Relaxed structures from a DFT study of these cases:
- Ge in place of one W atom in the top plane of the W(100) surface
- Ge in place of one W atom 1.5 Å below the W(100) surface
- Ge in place of one W atom 3.1 Å below the W(100) surface
- Ge in place of one W atom 4.6 Å below the W(100) surface

They can include metastable forms, forms that only their symmetry keeps from distorting, and reference structures, such as a clean host or a free molecule. Many lattices were held, and may come from another functional. Learned potentials proposed many of the starting structures, and made any amorphous part.

A slab (1 Ge and 55 W atoms), relaxed in rev-vdW-DF2 with the first 16 atoms held:
56
Lattice="8.9724 0 0 0 8.9724 0 0 0 23" pbc="T T F"
W 2.243 0 5.5
W 6.729 0 5.5
W 0 2.243 5.5
W 4.486 2.243 5.5
W 2.243 4.486 5.5
W 6.729 4.486 5.5
W 0 6.729 5.5
W 4.486 6.729 5.5
W 0 0 7.086
W 4.486 0 7.086
W 2.243 2.243 7.086
W 6.729 2.243 7.086
W 0 4.486 7.086
W 4.486 4.486 7.086
W 2.243 6.729 7.086
W 6.729 6.729 7.086
W 2.245 0 8.653
W 6.73 0.002 8.661
W 4.486 2.243 8.674
W 8.971 2.243 8.667
W 2.245 4.487 8.653
W 6.73 4.485 8.661
W 4.486 6.729 8.658
W 8.971 6.729 8.662
W 0.002 0.001 10.252
W 4.488 0.006 10.258
W 2.25 2.243 10.256
W 6.725 2.243 10.254
W 0.001 4.485 10.252
W 4.488 4.48 10.258
W 2.243 6.729 10.255
W 6.728 6.729 10.251
W 6.731 0.006 11.823
W 8.967 2.243 11.813
W 2.257 4.491 11.8
W 6.731 4.48 11.823
W 0.006 6.729 11.824
W 4.468 6.729 11.794
W 2.257 8.968 11.799
W 4.47 2.243 11.861
W 2.199 2.243 13.428
W 6.704 2.243 13.434
W 0.045 4.492 13.422
W 6.698 6.729 13.401
W 0.045 8.967 13.422
W 4.478 4.514 13.452
W 2.251 6.729 13.489
W 4.478 8.944 13.452
W 2.264 0.015 14.832
W 2.263 4.472 14.833
W 4.511 6.73 14.836
W 8.766 2.243 14.874
W 6.975 4.547 14.903
W 8.732 6.729 14.908
W 6.975 8.91 14.904
Ge 4.441 2.243 14.984

A slab (1 Ge and 55 W atoms), relaxed in rev-vdW-DF2 with the first 16 atoms held:
56
Lattice="8.9724 0 0 0 8.9724 0 0 0 23" pbc="T T F"
W 2.243 0 5.5
W 6.729 0 5.5
W 0 2.243 5.5
W 4.486 2.243 5.5
W 2.243 4.486 5.5
W 6.729 4.486 5.5
W 0 6.729 5.5
W 4.486 6.729 5.5
W 0 0 7.086
W 4.486 0 7.086
W 2.243 2.243 7.086
W 6.729 2.243 7.086
W 0 4.486 7.086
W 4.486 4.486 7.086
W 2.243 6.729 7.086
W 6.729 6.729 7.086
W 0 2.245 8.667
W 4.486 2.244 8.671
W 2.244 4.486 8.656
W 6.729 4.486 8.656
W 0 6.732 8.656
W 4.486 6.728 8.671
W 2.244 8.971 8.659
W 6.728 8.971 8.659
W 2.248 2.241 10.248
W 6.725 2.241 10.248
W 0 4.483 10.246
W 4.486 8.97 10.237
W 0 0.007 10.25
W 4.486 4.48 10.251
W 2.245 6.727 10.251
W 6.728 6.727 10.251
W 2.247 0.006 11.814
W 6.725 0.006 11.814
W 4.486 2.244 11.846
W 0 2.259 11.836
W 2.245 4.464 11.805
W 6.728 4.463 11.805
W 0 6.749 11.797
W 4.486 6.728 11.84
W 0 0.03 13.428
W 4.486 0.034 13.398
W 6.724 2.237 13.45
W 0 4.523 13.41
W 4.486 4.453 13.434
W 2.247 6.702 13.422
W 6.725 6.702 13.422
W 2.249 2.237 13.451
W -0.001 6.871 14.81
W 0.001 2.432 14.851
W 2.255 4.439 14.877
W 6.718 4.439 14.877
W 4.486 6.947 14.93
W 2.276 8.808 14.853
W 6.696 8.808 14.853
Ge 4.487 4.563 16.164

A slab (1 Ge and 55 W atoms), relaxed in rev-vdW-DF2 with the first 16 atoms held:
56
Lattice="8.9724 0 0 0 8.9724 0 0 0 23" pbc="T T F"
W 2.243 0 5.5
W 6.729 0 5.5
W 0 2.243 5.5
W 4.486 2.243 5.5
W 2.243 4.486 5.5
W 6.729 4.486 5.5
W 0 6.729 5.5
W 4.486 6.729 5.5
W 0 0 7.086
W 4.486 0 7.086
W 2.243 2.243 7.086
W 6.729 2.243 7.086
W 0 4.486 7.086
W 4.486 4.486 7.086
W 2.243 6.729 7.086
W 6.729 6.729 7.086
W 2.242 0.004 8.653
W 6.733 0.001 8.66
W 4.479 2.243 8.654
W 8.97 2.243 8.663
W 2.242 4.482 8.653
W 6.733 4.485 8.66
W 0.003 6.729 8.663
W 4.481 6.729 8.663
W 4.486 0.003 10.239
W 6.714 2.243 10.242
W 4.486 4.483 10.239
W 6.733 6.729 10.239
W 0.008 0.001 10.254
W 2.243 2.243 10.277
W 0.008 4.485 10.254
W 2.239 6.729 10.256
W 4.467 2.243 11.804
W 8.926 2.243 11.825
W 2.268 4.507 11.813
W 6.755 4.489 11.81
W 4.484 6.729 11.809
W 8.954 6.729 11.836
W 2.268 8.951 11.813
W 6.755 8.97 11.81
W 6.65 2.243 13.404
W 4.553 4.514 13.373
W 2.204 6.729 13.426
W 6.712 6.729 13.397
W 4.553 8.944 13.373
W 0.063 0.023 13.465
Ge 1.92 2.243 13.536
W 0.063 4.463 13.465
W 4.11 2.243 14.747
W 2.509 4.536 14.867
W 6.944 4.493 14.896
W 4.249 6.729 14.893
W 8.679 6.729 14.908
W 2.509 8.923 14.867
W 6.944 8.966 14.896
W 8.559 2.243 14.989

A slab (1 Ge and 55 W atoms), relaxed in rev-vdW-DF2 with the first 16 atoms held:
56
Lattice="8.9724 0 0 0 8.9724 0 0 0 23" pbc="T T F"
W 2.243 0 5.5
W 6.729 0 5.5
W 0 2.243 5.5
W 4.486 2.243 5.5
W 2.243 4.486 5.5
W 6.729 4.486 5.5
W 0 6.729 5.5
W 4.486 6.729 5.5
W 0 0 7.086
W 4.486 0 7.086
W 2.243 2.243 7.086
W 6.729 2.243 7.086
W 0 4.486 7.086
W 4.486 4.486 7.086
W 2.243 6.729 7.086
W 6.729 6.729 7.086
W 2.247 0 8.673
W 6.73 0 8.661
W 0.001 2.245 8.658
W 4.481 2.245 8.661
W 2.242 4.486 8.677
W 6.732 4.486 8.672
W 0.001 6.728 8.658
W 4.481 6.727 8.661
W 4.494 0 10.247
W 8.966 0 10.242
W 2.24 2.227 10.239
W 6.728 2.238 10.246
W 4.508 4.486 10.238
W 8.957 4.486 10.237
W 2.24 6.746 10.239
W 6.729 6.735 10.247
W 2.257 0.001 11.815
W 6.742 0 11.819
W 8.956 2.237 11.815
W 4.473 2.251 11.818
Ge 2.278 4.487 11.772
W 6.756 4.487 11.817
W 4.473 6.722 11.819
W 8.956 6.735 11.815
W 0.037 0 13.42
W 4.526 0 13.426
W 2.214 2.234 13.421
W 6.7 2.239 13.43
W 0.033 4.485 13.42
W 4.563 4.486 13.435
W 2.213 6.739 13.421
W 6.7 6.733 13.431
W 2.477 4.488 14.843
W 2.478 0.003 14.891
W 6.976 0 14.901
W 4.266 2.233 14.876
W 8.744 2.218 14.887
W 6.993 4.485 14.899
W 4.264 6.74 14.876
W 8.745 6.752 14.887

A slab (1 Ge and 55 W atoms), relaxed in rev-vdW-DF2 with the first 16 atoms held:
56
Lattice="8.9724 0 0 0 8.9724 0 0 0 23" pbc="T T F"
W 2.243 0 5.5
W 6.729 0 5.5
W 0 2.243 5.5
W 4.486 2.243 5.5
W 2.243 4.486 5.5
W 6.729 4.486 5.5
W 0 6.729 5.5
W 4.486 6.729 5.5
W 0 0 7.086
W 4.486 0 7.086
W 2.243 2.243 7.086
W 6.729 2.243 7.086
W 0 4.486 7.086
W 4.486 4.486 7.086
W 2.243 6.729 7.086
W 6.729 6.729 7.086
W 2.245 0.016 8.648
W 2.245 4.471 8.648
W 4.5 6.729 8.649
W 6.732 0.006 8.66
W 4.49 2.243 8.659
W 8.965 2.243 8.661
W 6.732 4.481 8.66
W 8.955 6.729 8.651
W 2.242 2.243 10.248
W 6.728 2.243 10.249
W 0.012 4.496 10.244
W 4.483 4.49 10.245
Ge 2.235 6.729 10.249
W 6.72 6.729 10.244
W 0.012 8.963 10.244
W 4.483 8.968 10.245
W 2.261 0.025 11.83
W 6.744 0.006 11.821
W 4.476 2.243 11.826
W 8.949 2.243 11.817
W 2.261 4.461 11.83
W 6.744 4.48 11.821
W 4.476 6.729 11.832
W 8.932 6.729 11.831
W 0.043 0.002 13.418
W 4.531 0.002 13.421
W 2.19 2.243 13.42
W 6.694 2.243 13.428
W 0.043 4.484 13.419
W 4.531 4.484 13.421
W 2.208 6.729 13.38
W 6.691 6.729 13.407
W 4.219 2.243 14.894
W 8.733 2.243 14.886
W 2.498 4.511 14.9
W 6.982 4.512 14.889
W 4.194 6.729 14.906
W 8.722 6.73 14.899
W 2.498 8.948 14.9
W 6.982 8.947 14.889
